Relaxed surfaces of SrNi3Zn2 (P6/mmm)

Miller indices refer to the conventional cell with roughly a = 9.0 Å, c = 4.0 Å. A slab's termination, or an adsorbate's site, needn't be the most stable one. Unless it was free, the lattice is the bulk crystal's, which may come from another functional.

A (10-10) slab (9 Ni, 3 Sr and 6 Zn atoms), relaxed in RPBE with the first 10 atoms held:
18
Lattice="3.9858 0 0 0 9.2977 0 0 0 21.9862" pbc="T T F"
Sr 0 0 6.404
Zn 1.993 3.066 6.465
Zn 1.993 6.232 6.465
Ni 0 4.649 6.699
Ni 0 2.506 7.908
Ni 0 6.792 7.908
Zn 1.993 1.459 8.977
Zn 1.993 7.839 8.977
Sr 1.993 4.649 9.134
Ni 0 0 9.382
Ni 0 2.27 10.454
Ni 0 7.027 10.454
Ni 0 4.649 11.67
Zn 1.993 3.223 11.848
Zn 1.993 6.074 11.848
Sr 1.993 0 12.003
Ni 0 2.394 12.823
Ni 0 6.904 12.823

A (10-10) slab with N added as an adsorbate (1 N, 18 Ni, 6 Sr and 12 Zn atoms), relaxed in RPBE with the first 20 atoms held:
37
Lattice="7.9716 0 0 0 9.2977 0 0 0 21.9862" pbc="T T F"
Sr 0 0 6.404
Sr 3.986 0 6.404
Zn 1.993 3.066 6.465
Zn 5.979 3.066 6.465
Zn 1.993 6.232 6.465
Zn 5.979 6.232 6.465
Ni 0 4.649 6.699
Ni 3.986 4.649 6.699
Ni 0 2.506 7.908
Ni 3.986 2.506 7.908
Ni 0 6.792 7.908
Ni 3.986 6.792 7.908
Zn 1.993 1.459 8.977
Zn 5.979 1.459 8.977
Zn 1.993 7.839 8.977
Zn 5.979 7.839 8.977
Sr 1.993 4.649 9.134
Sr 5.979 4.649 9.134
Ni 0 0 9.382
Ni 3.986 0 9.382
Ni 0 2.308 10.423
Ni 0 6.989 10.423
Ni 3.986 2.327 10.466
Ni 3.986 6.971 10.466
Ni 0 4.649 11.558
Ni 3.986 4.649 11.665
Sr 2.229 0 11.948
Sr 5.743 0 11.948
Zn 1.892 3.194 11.939
Zn 6.079 3.194 11.939
Zn 1.893 6.104 11.939
Zn 6.079 6.104 11.939
Ni 0 1.687 12.743
Ni 0 7.611 12.743
Ni 3.986 2.52 12.86
Ni 3.986 6.778 12.86
N 0 0 13.267

A (10-10) slab with N added as an adsorbate (1 N, 18 Ni, 6 Sr and 12 Zn atoms), relaxed in RPBE with the first 20 atoms held:
37
Lattice="7.9716 0 0 0 9.2977 0 0 0 21.9862" pbc="T T F"
Sr 0 0 6.404
Sr 3.986 0 6.404
Zn 1.993 3.066 6.465
Zn 5.979 3.066 6.465
Zn 1.993 6.232 6.465
Zn 5.979 6.232 6.465
Ni 0 4.649 6.699
Ni 3.986 4.649 6.699
Ni 0 2.506 7.908
Ni 3.986 2.506 7.908
Ni 0 6.792 7.908
Ni 3.986 6.792 7.908
Zn 1.993 1.459 8.977
Zn 5.979 1.459 8.977
Zn 1.993 7.839 8.977
Zn 5.979 7.839 8.977
Sr 1.993 4.649 9.134
Sr 5.979 4.649 9.134
Ni 0 0 9.382
Ni 3.986 0 9.382
Ni 0 2.294 10.462
Ni 3.986 2.294 10.462
Ni 4.048 7.028 10.476
Ni 7.91 7.028 10.476
Zn 1.993 6.025 11.607
Ni 4.035 4.689 11.672
Ni 7.922 4.689 11.672
Zn 5.979 3.211 11.807
Zn 1.993 3.29 11.847
Sr 5.979 0.014 12.048
Sr 1.993 0.102 12.003
Zn 5.979 6.15 12.117
Ni 0 2.507 12.853
Ni 3.986 2.507 12.853
Ni 0.324 6.93 12.94
Ni 3.662 6.93 12.94
N 1.993 7.256 13.468

A (10-10) slab (18 Ni, 6 Sr and 12 Zn atoms), relaxed in RPBE with the first 20 atoms held:
36
Lattice="7.9716 0 0 0 9.2977 0 0 0 21.9862" pbc="T T F"
Sr 0 0 6.404
Sr 3.986 0 6.404
Zn 1.993 3.066 6.465
Zn 5.979 3.066 6.465
Zn 1.993 6.232 6.465
Zn 5.979 6.232 6.465
Ni 0 4.649 6.699
Ni 3.986 4.649 6.699
Ni 0 2.506 7.908
Ni 3.986 2.506 7.908
Ni 0 6.792 7.908
Ni 3.986 6.792 7.908
Zn 1.993 1.459 8.977
Zn 5.979 1.459 8.977
Zn 1.993 7.839 8.977
Zn 5.979 7.839 8.977
Sr 1.993 4.649 9.134
Sr 5.979 4.649 9.134
Ni 0 0 9.382
Ni 3.986 0 9.382
Ni 0 2.268 10.449
Ni 0 7.03 10.449
Ni 3.986 2.27 10.451
Ni 3.986 7.028 10.451
Ni 0 4.649 11.675
Ni 3.986 4.649 11.677
Zn 1.991 3.217 11.842
Zn 5.98 3.217 11.842
Zn 1.992 6.081 11.841
Zn 5.98 6.081 11.841
Sr 1.995 0 12.003
Sr 5.977 0 12.003
Ni 0 2.387 12.828
Ni 3.986 2.398 12.833
Ni 0 6.911 12.828
Ni 3.986 6.899 12.833
